Relaxed structures from a DFT study of WOF2 adsorbed on W(110)

They can include metastable forms and reference structures, such as a clean host or a free molecule. Learned potentials proposed many of the starting structures, and made any amorphous part.

A slab (F2OW65), relaxed in rev-vdW-DF2 with the first 32 atoms held:
68
Lattice="10.9878 0 0 -3.6626 10.3594 0 0 0 25" pbc="T T F"
W 0 0 6
W 2.747 0 6
W 5.494 0 6
W 8.241 0 6
W -0.916 2.59 6
W 1.831 2.59 6
W 4.578 2.59 6
W 7.325 2.59 6
W -1.831 5.18 6
W 0.916 5.18 6
W 3.663 5.18 6
W 6.41 5.18 6
W -2.747 7.769 6
W 0 7.769 6
W 2.747 7.769 6
W 5.494 7.769 6
W 0.916 1.295 8.243
W 3.663 1.295 8.243
W 6.41 1.295 8.243
W 9.156 1.295 8.243
W 0 3.885 8.243
W 2.747 3.885 8.243
W 5.494 3.885 8.243
W 8.241 3.885 8.243
W -0.916 6.475 8.243
W 1.831 6.475 8.243
W 4.578 6.475 8.243
W 7.325 6.475 8.243
W -1.831 9.064 8.243
W 0.916 9.064 8.243
W 3.663 9.064 8.243
W 6.41 9.064 8.243
W -2.726 7.802 10.441
W 2.749 0.005 10.494
W 10.98 0.013 10.489
W 1.825 2.595 10.492
W 4.566 2.573 10.47
W 7.317 2.592 10.494
W 10.055 2.6 10.494
W 0.911 5.182 10.48
W 3.668 5.181 10.507
W 6.404 5.169 10.495
W 9.147 5.188 10.494
W 0.008 7.769 10.488
W 2.76 7.759 10.496
W 5.504 7.767 10.497
W 1.837 10.354 10.493
W 4.578 10.356 10.491
W 3.657 1.284 12.645
W -0.006 3.893 12.646
W 2.695 3.863 12.635
W -1.833 9.07 12.631
W 0.907 1.298 12.656
W 6.401 1.279 12.653
W 9.144 1.288 12.653
W 5.496 3.816 12.669
W -0.89 6.486 12.652
W 1.819 6.471 12.654
W 7.37 6.537 12.654
W 3.671 9.03 12.66
W 0.92 9.063 12.662
W 6.401 9.091 12.658
W 8.243 3.884 12.765
W 4.559 6.466 12.771
O 4.829 5.166 14.398
W 6.679 5.3 14.707
F 8.212 4.027 14.969
F 7.203 6.05 16.365

A slab (F2OW65), relaxed in rev-vdW-DF2 with the first 32 atoms held:
68
Lattice="10.9878 0 0 -3.6626 10.3594 0 0 0 25" pbc="T T F"
W 0 0 6
W 2.747 0 6
W 5.494 0 6
W 8.241 0 6
W -0.916 2.59 6
W 1.831 2.59 6
W 4.578 2.59 6
W 7.325 2.59 6
W -1.831 5.18 6
W 0.916 5.18 6
W 3.663 5.18 6
W 6.41 5.18 6
W -2.747 7.769 6
W 0 7.769 6
W 2.747 7.769 6
W 5.494 7.769 6
W 0.916 1.295 8.243
W 3.663 1.295 8.243
W 6.41 1.295 8.243
W 9.156 1.295 8.243
W 0 3.885 8.243
W 2.747 3.885 8.243
W 5.494 3.885 8.243
W 8.241 3.885 8.243
W -0.916 6.475 8.243
W 1.831 6.475 8.243
W 4.578 6.475 8.243
W 7.325 6.475 8.243
W -1.831 9.064 8.243
W 0.916 9.064 8.243
W 3.663 9.064 8.243
W 6.41 9.064 8.243
W 7.302 2.559 10.442
W 2.74 0.004 10.492
W 10.984 0.004 10.48
W 1.817 2.603 10.494
W 4.564 2.592 10.489
W 10.061 2.596 10.494
W -1.823 5.188 10.495
W 0.911 5.187 10.494
W 3.665 5.181 10.491
W 6.416 5.171 10.497
W 0.012 7.786 10.47
W 2.754 7.766 10.493
W 5.509 7.761 10.496
W 8.241 7.764 10.507
W 1.827 10.355 10.494
W 4.582 10.352 10.488
W 0.906 1.297 12.646
W 6.404 1.295 12.631
W -1.828 9.121 12.635
W 0.924 9.074 12.645
W 3.657 1.302 12.657
W 9.155 1.266 12.652
W 8.197 3.822 12.655
W 2.75 3.899 12.653
W 5.467 3.884 12.657
W -0.85 6.497 12.669
W 1.843 6.489 12.653
W 4.614 6.478 12.66
W 3.665 9.061 12.662
W 6.409 9.077 12.654
W 0.002 3.883 12.764
W 7.327 6.496 12.77
O -2.345 6.676 14.397
W 9.134 4.888 14.708
F -0.143 3.865 14.968
F 8.605 4.153 16.371

A slab (F2OW65), relaxed in rev-vdW-DF2 with the first 32 atoms held:
68
Lattice="10.9878 0 0 -3.6626 10.3594 0 0 0 25" pbc="T T F"
W 0 0 6
W 2.747 0 6
W 5.494 0 6
W 8.241 0 6
W -0.916 2.59 6
W 1.831 2.59 6
W 4.578 2.59 6
W 7.325 2.59 6
W -1.831 5.18 6
W 0.916 5.18 6
W 3.663 5.18 6
W 6.41 5.18 6
W -2.747 7.769 6
W 0 7.769 6
W 2.747 7.769 6
W 5.494 7.769 6
W 0.916 1.295 8.243
W 3.663 1.295 8.243
W 6.41 1.295 8.243
W 9.156 1.295 8.243
W 0 3.885 8.243
W 2.747 3.885 8.243
W 5.494 3.885 8.243
W 8.241 3.885 8.243
W -0.916 6.475 8.243
W 1.831 6.475 8.243
W 4.578 6.475 8.243
W 7.325 6.475 8.243
W -1.831 9.064 8.243
W 0.916 9.064 8.243
W 3.663 9.064 8.243
W 6.41 9.064 8.243
W -1.812 5.21 10.444
W 2.737 0.003 10.487
W 10.962 0.017 10.507
W 1.831 2.588 10.486
W 4.584 2.585 10.492
W 7.331 2.583 10.492
W 10.068 2.598 10.494
W 0.927 5.176 10.489
W 3.683 5.164 10.502
W 6.421 5.174 10.493
W 0 7.771 10.494
W 2.751 7.761 10.49
W 5.495 7.767 10.487
W 8.233 7.779 10.486
W 1.814 10.336 10.456
W 4.572 10.356 10.49
W 6.368 1.248 12.637
W 3.634 1.288 12.649
W 0.026 3.892 12.644
W 8.271 3.938 12.642
W -0.916 6.477 12.63
W 3.663 9.04 12.644
W 0.916 9.066 12.638
W 0.912 1.297 12.657
W 2.747 3.877 12.652
W 1.838 6.47 12.655
W 4.583 6.467 12.651
W 7.32 6.498 12.652
W -1.839 9.068 12.655
W 6.403 9.056 12.658
W 5.503 3.864 12.805
W 9.156 1.286 12.896
W 7.438 2.673 14.694
O 8.856 1.473 14.832
F 5.596 3.699 14.894
F 7.549 3.306 16.485

A slab (F2OW65), relaxed in rev-vdW-DF2 with the first 32 atoms held:
68
Lattice="10.9878 0 0 -3.6626 10.3594 0 0 0 25" pbc="T T F"
W 0 0 6
W 2.747 0 6
W 5.494 0 6
W 8.241 0 6
W -0.916 2.59 6
W 1.831 2.59 6
W 4.578 2.59 6
W 7.325 2.59 6
W -1.831 5.18 6
W 0.916 5.18 6
W 3.663 5.18 6
W 6.41 5.18 6
W -2.747 7.769 6
W 0 7.769 6
W 2.747 7.769 6
W 5.494 7.769 6
W 0.916 1.295 8.243
W 3.663 1.295 8.243
W 6.41 1.295 8.243
W 9.156 1.295 8.243
W 0 3.885 8.243
W 2.747 3.885 8.243
W 5.494 3.885 8.243
W 8.241 3.885 8.243
W -0.916 6.475 8.243
W 1.831 6.475 8.243
W 4.578 6.475 8.243
W 7.325 6.475 8.243
W -1.831 9.064 8.243
W 0.916 9.064 8.243
W 3.663 9.064 8.243
W 6.41 9.064 8.243
W 0.938 5.208 10.444
W 2.726 0.014 10.501
W 5.484 0.001 10.49
W 10.981 0.004 10.492
W 1.823 2.598 10.493
W 4.576 2.59 10.487
W 7.324 2.583 10.49
W 10.064 2.593 10.492
W -1.822 5.179 10.494
W 3.674 5.176 10.486
W 6.434 5.16 10.507
W -0.007 7.779 10.489
W 2.748 7.77 10.494
W 5.5 7.761 10.488
W 8.24 7.769 10.486
W 4.562 10.335 10.456
W 9.127 1.241 12.637
W 6.387 1.287 12.644
W 0.041 3.931 12.641
W -0.917 6.502 12.644
W 1.834 6.475 12.63
W 6.413 9.035 12.649
W 3.664 9.066 12.638
W 3.655 1.297 12.651
W 2.771 3.888 12.652
W 5.489 3.876 12.657
W 4.584 6.468 12.655
W 7.329 6.472 12.657
W -1.838 9.062 12.652
W 0.91 9.069 12.656
W 0.893 1.296 12.804
W 8.233 3.882 12.896
W -0.874 2.723 14.695
O 8.511 3.662 14.833
F 0.71 1.331 14.893
F -0.316 3.035 16.487

A slab (F2OW65), relaxed in rev-vdW-DF2 with the first 32 atoms held:
68
Lattice="10.9878 0 0 -3.6626 10.3594 0 0 0 25" pbc="T T F"
W 0 0 6
W 2.747 0 6
W 5.494 0 6
W 8.241 0 6
W -0.916 2.59 6
W 1.831 2.59 6
W 4.578 2.59 6
W 7.325 2.59 6
W -1.831 5.18 6
W 0.916 5.18 6
W 3.663 5.18 6
W 6.41 5.18 6
W -2.747 7.769 6
W 0 7.769 6
W 2.747 7.769 6
W 5.494 7.769 6
W 0.916 1.295 8.243
W 3.663 1.295 8.243
W 6.41 1.295 8.243
W 9.156 1.295 8.243
W 0 3.885 8.243
W 2.747 3.885 8.243
W 5.494 3.885 8.243
W 8.241 3.885 8.243
W -0.916 6.475 8.243
W 1.831 6.475 8.243
W 4.578 6.475 8.243
W 7.325 6.475 8.243
W -1.831 9.064 8.243
W 0.916 9.064 8.243
W 3.663 9.064 8.243
W 6.41 9.064 8.243
W 1.827 2.59 10.485
W 4.562 2.576 10.462
W 7.305 2.585 10.494
W 10.069 2.588 10.489
W -1.813 5.198 10.467
W 0.924 5.178 10.484
W 3.675 5.18 10.502
W 6.433 5.186 10.496
W -2.739 7.776 10.477
W 0.006 7.772 10.495
W 2.749 7.772 10.486
W 5.501 7.762 10.506
W -0.918 10.354 10.497
W 1.839 10.357 10.498
W 4.578 10.358 10.493
W 7.321 10.356 10.493
W 3.664 1.302 12.637
W -0.912 6.463 12.637
W -1.84 9.04 12.649
W 0.921 1.284 12.657
W 6.424 1.305 12.684
W 9.171 1.286 12.673
W 5.435 3.82 12.7
W 0.041 3.877 12.669
W 2.708 3.878 12.663
W 8.337 3.869 12.7
W 7.33 6.44 12.71
W 1.845 6.474 12.658
W 4.52 6.497 12.699
W 0.922 9.068 12.659
W 3.67 9.06 12.662
W 6.412 9.07 12.651
O 5.848 5.599 13.999
W 6.975 4.045 14.811
F 7.182 2.498 15.823
F 7.429 5.438 16.022
